Relaxed point defects in Bi4O4Se3 (Amm2)

Each is one defect in a periodic cell, named by the atoms that it adds and removes. Nearby atoms may have rearranged, and its site needn't be the most stable one. Unless it was free, the lattice is the bulk crystal's, which may come from another functional.

Hf in place of one Bi atom (Bi19HfO20Se15, charge -1), loosely relaxed in r2SCAN:
55
Lattice="-8.3791 -1.9613 6.6411 -8.3791 -1.9613 -6.6411 8.3791 -7.8453 0" pbc="T T T"
Bi -4.197 -5.819 -6.475
O -4.248 -7.891 -5.14
Bi -1.922 -7.867 -4.254
Bi -6.433 -3.857 -4.117
Se -8.194 -1.952 -2.872
Se -0.097 -5.955 -2.723
Se -8.374 -5.834 -2.71
Se -5.28 -1.95 -2.036
Se -5.454 -5.98 -1.889
Se -3.001 -6.035 -1.931
Se 2.772 -5.835 -1.945
Se -2.855 -1.974 -1.933
Se -11.208 -5.835 -1.841
Se -5.771 -10.116 -1.328
Se -2.571 -10.117 -1.294
Bi -8.002 -11.582 -0.208
Bi -8.737 -3.794 -0.147
Bi -4.177 -8.154 0.048
Bi -8.265 -7.807 -0.019
Bi -0.124 -7.839 0.017
Bi 0.009 -3.893 -0.01
Bi 4.2 -7.845 0.209
Bi -4.21 -3.926 0.209
Hf -12.548 -3.873 0.409
O -8.359 -9.802 1.095
O -10.386 -7.928 1.112
O 1.952 -7.868 1.117
O 6.29 -7.83 1.098
O -0.015 -5.872 1.104
O -8.43 -5.848 1.073
O -14.519 -3.993 1.149
O 2.022 -4.01 1.134
O -6.297 -3.84 1.129
O -1.974 -3.828 1.096
O -8.4 -1.972 1.138
O 0.083 -1.936 1.078
O -6.365 -7.751 1.165
O -2.069 -7.804 1.184
O -10.557 -4.009 1.176
O -12.513 -5.793 1.363
O -4.19 -10.002 1.536
O -4.181 -1.932 1.469
O -4.203 -5.69 1.589
Bi -1.861 -1.904 2.342
Bi 1.939 -5.853 2.412
Bi -6.383 -5.791 2.388
Bi -6.46 -1.985 2.402
Bi -10.295 -5.936 2.453
Bi -2.067 -5.898 2.507
Bi -6.423 -9.763 2.595
Bi -1.952 -9.785 2.627
Se -0.239 -7.859 3.899
Se -8.308 -3.877 3.899
Se -3.167 -7.825 4.591
Se -5.275 -3.806 4.885

Hf in place of one Bi atom (Bi19HfO20Se15, charge +1), loosely relaxed in r2SCAN:
55
Lattice="-8.3791 -1.9613 6.6411 -8.3791 -1.9613 -6.6411 8.3791 -7.8453 0" pbc="T T T"
Bi -4.165 -5.87 -6.415
O -4.22 -7.811 -5.144
O -4.166 -3.897 -5.148
Bi -6.398 -3.887 -4.155
Bi -1.928 -7.872 -4.103
Bi -10.244 -3.92 -4.011
Se -0.045 -9.815 -2.693
Se -8.388 -5.865 -2.701
Se -0.02 -5.834 -2.718
Se -5.586 -9.961 -2.167
Se -3.13 -9.841 -1.976
Se -11.423 -5.889 -1.967
Se 2.93 -5.851 -1.96
Se -5.422 -5.909 -1.944
Se -2.975 -5.88 -1.882
Se -5.417 -1.956 -1.94
Se -2.971 -1.976 -1.833
Bi -8.366 -7.861 0.009
Bi -8.358 -3.926 0.033
Bi 0.011 -3.918 0.031
Bi -0.014 -0.006 0.005
Bi 0.026 -7.842 0.053
Bi -4.149 -7.864 0.241
Bi -12.519 -3.9 0.223
Bi 4.222 -7.851 0.267
Bi -4.112 -3.949 0.254
O -8.409 -9.811 1.125
O -6.361 -7.887 1.111
O -1.976 -7.891 1.127
O -10.403 -7.824 1.141
O -8.366 -5.876 1.101
O 0.031 -5.885 1.115
O -14.756 -3.919 1.106
O -10.364 -3.893 1.1
O 2.023 -3.877 1.132
O -0.012 -1.953 1.147
O 2.013 -7.996 1.241
O 6.323 -7.847 1.18
O -2.013 -3.949 1.167
O -6.361 -3.783 1.218
O -8.245 -1.958 1.222
O -4.216 -9.822 1.496
O -4.171 -5.923 1.507
O -4.403 -1.963 1.572
Hf -6.353 -1.988 2.242
Bi -6.391 -9.803 2.469
Bi -10.302 -5.92 2.499
Bi -1.925 -5.9 2.545
Bi 2.01 -5.838 2.548
Bi -1.873 -9.824 2.58
Bi -6.396 -5.907 2.563
Se -8.326 -3.818 3.884
Se -0.038 -7.891 3.952
Se -5.483 -3.778 4.452
Se -3.004 -7.866 4.737

Hf in place of one Bi atom (Bi19HfO20Se15, atomic moments summing to 0.7 μB), loosely relaxed in r2SCAN:
55
Lattice="-8.3791 -1.9613 6.6411 -8.3791 -1.9613 -6.6411 8.3791 -7.8453 0" pbc="T T T"
Bi -4.212 -5.835 -6.468
O -4.23 -7.907 -5.136
Bi -1.921 -7.843 -4.216
Bi -6.411 -3.855 -4.108
Se -0.062 -5.928 -2.755
Se -8.256 -1.943 -2.844
Se -8.358 -5.809 -2.693
Se -5.329 -1.929 -2.008
Se -2.981 -6.003 -1.934
Se -5.427 -5.911 -1.932
Se 2.846 -5.811 -1.947
Se -2.902 -1.982 -1.941
Se -11.222 -5.841 -1.84
Se -5.638 -9.943 -1.586
Se -2.74 -10.127 -1.431
Bi -8.259 -11.739 -0.051
Bi -8.613 -3.874 -0.074
Bi -8.326 -7.834 -0.023
Bi -0.078 -7.844 0.029
Bi 0.021 -3.935 0.012
Bi -4.175 -8.076 0.054
Bi 4.196 -7.855 0.21
Bi -4.217 -3.925 0.218
Hf -12.575 -3.891 0.385
O 6.39 -7.857 1.04
O -8.356 -9.812 1.099
O -0.044 -9.812 1.142
O -10.392 -7.921 1.126
O 1.965 -7.882 1.128
O -6.385 -7.763 1.138
O 0.002 -5.886 1.126
O -8.438 -5.84 1.068
O -14.569 -3.95 1.094
O -6.378 -3.86 1.074
O -1.974 -3.869 1.122
O 0.06 -1.957 1.1
O -2.046 -7.815 1.186
O -10.568 -3.977 1.152
O 2.03 -3.99 1.165
O -12.542 -5.753 1.38
O -4.209 -9.991 1.466
O -4.182 -1.946 1.487
O -4.202 -5.704 1.59
Bi -6.401 -5.835 2.396
Bi -6.471 -1.989 2.426
Bi -1.898 -1.964 2.418
Bi -6.439 -9.78 2.545
Bi -10.314 -5.901 2.483
Bi -2.057 -5.906 2.497
Bi 1.975 -5.868 2.461
Bi -1.958 -9.814 2.585
Se -8.351 -3.908 3.888
Se -0.149 -7.901 3.961
Se -3.088 -7.833 4.641
Se -5.283 -3.758 4.908

Hf in place of one Bi atom (Bi19HfO20Se15, charge +3), relaxed in r2SCAN:
55
Lattice="-8.3791 -1.9613 6.6411 -8.3791 -1.9613 -6.6411 8.3791 -7.8453 0" pbc="T T T"
Bi -4.202 -5.943 -6.383
O -4.201 -7.852 -5.18
O -4.201 -3.754 -5.126
Bi -1.897 -7.846 -4.231
Bi -6.435 -3.872 -4.117
Se 0.006 -5.872 -2.755
Se -8.403 -5.881 -2.652
Se -8.393 -1.972 -2.739
Se -5.433 -6.045 -1.954
Se -5.401 -1.953 -1.972
Se -2.965 -1.979 -1.961
Se -2.998 -6.065 -1.939
Se 3.008 -5.71 -1.946
Se -5.355 -10.182 -1.771
Se -11.397 -5.525 -1.762
Se -3.027 -10.236 -1.721
Bi -8.377 -7.846 -0.033
Bi -0.041 -7.842 -0.045
Bi -16.689 -3.907 -0.048
Bi -8.447 -3.939 -0.049
Bi 0.035 -3.928 -0.045
Bi 4.182 -7.849 0.135
Bi -4.182 -3.924 0.139
Bi -4.174 -7.787 0.256
Hf -12.569 -3.919 0.535
O 1.978 -7.87 1.034
O 6.401 -7.864 1.006
O -6.407 -3.908 1.001
O -1.984 -3.905 1.045
O -8.34 -9.821 1.114
O -0.07 -9.804 1.08
O -10.393 -7.892 1.141
O -6.368 -7.802 1.139
O -8.42 -5.868 1.11
O -0.002 -5.883 1.105
O 0.066 -1.958 1.08
O -2.026 -7.809 1.183
O 2.017 -3.965 1.172
O -14.599 -3.913 1.169
O -10.542 -3.935 1.174
O -4.189 -1.959 1.394
O -4.182 -9.973 1.508
O -4.175 -5.876 1.459
Bi -6.469 -1.967 2.307
Bi -1.91 -1.958 2.312
Bi -6.488 -5.889 2.416
Bi -1.93 -5.906 2.443
Bi 1.928 -5.863 2.437
Bi -1.937 -9.859 2.528
Bi -6.444 -9.799 2.525
Bi -10.314 -5.892 2.523
Se -8.359 -3.904 3.901
Se 0.031 -7.847 3.986
Se -2.936 -7.687 4.702
Se -5.344 -3.496 4.907

Hf in place of one Bi atom (Bi19HfO20Se15, charge +2, atomic moments summing to 0.7 μB), loosely relaxed in r2SCAN:
55
Lattice="-8.3791 -1.9613 6.6411 -8.3791 -1.9613 -6.6411 8.3791 -7.8453 0" pbc="T T T"
Bi -4.201 -5.927 -6.421
O -4.2 -7.868 -5.158
Bi -1.917 -7.85 -4.202
Bi -6.416 -3.873 -4.129
Se 0.008 -9.802 -2.763
Se 0.008 -5.873 -2.763
Se -8.378 -5.858 -2.653
Se -5.404 -1.956 -1.952
Se -5.415 -5.964 -1.928
Se -2.967 -6.011 -1.909
Se 2.982 -5.774 -1.932
Se -2.963 -1.985 -1.942
Se -5.407 -9.978 -1.78
Se -11.343 -5.73 -1.789
Se -3.016 -10.074 -1.715
Bi -8.375 -7.845 -0.018
Bi -0.023 -7.84 0.01
Bi -16.707 -3.916 -0.034
Bi -8.43 -3.932 -0.035
Bi 0.021 -3.933 0.008
Bi 4.188 -7.86 0.186
Bi -4.177 -7.803 0.22
Bi -4.187 -3.915 0.188
Hf -12.569 -3.921 0.425
O -8.344 -9.822 1.118
O -0.061 -9.805 1.109
O -10.399 -7.89 1.138
O 1.984 -7.86 1.106
O 6.388 -7.859 1.063
O -6.362 -7.803 1.136
O -8.416 -5.863 1.117
O 0 -5.884 1.144
O -14.59 -3.917 1.109
O -10.548 -3.933 1.117
O -6.392 -3.913 1.06
O -1.987 -3.917 1.113
O 0.061 -1.959 1.106
O -2.033 -7.814 1.182
O 2.027 -3.962 1.173
O -4.186 -9.985 1.436
O -12.573 -5.71 1.436
O -4.174 -5.861 1.484
O -4.189 -1.962 1.465
Bi -6.462 -5.885 2.447
Bi -6.459 -1.967 2.42
Bi -1.916 -1.962 2.422
Bi -1.958 -9.862 2.517
Bi -6.434 -9.797 2.517
Bi -10.322 -5.901 2.515
Bi -1.959 -5.91 2.483
Bi 1.959 -5.864 2.476
Se -8.379 -3.913 3.883
Se 0.01 -7.85 3.99
Se -2.953 -7.767 4.726
Se -5.352 -3.678 4.897
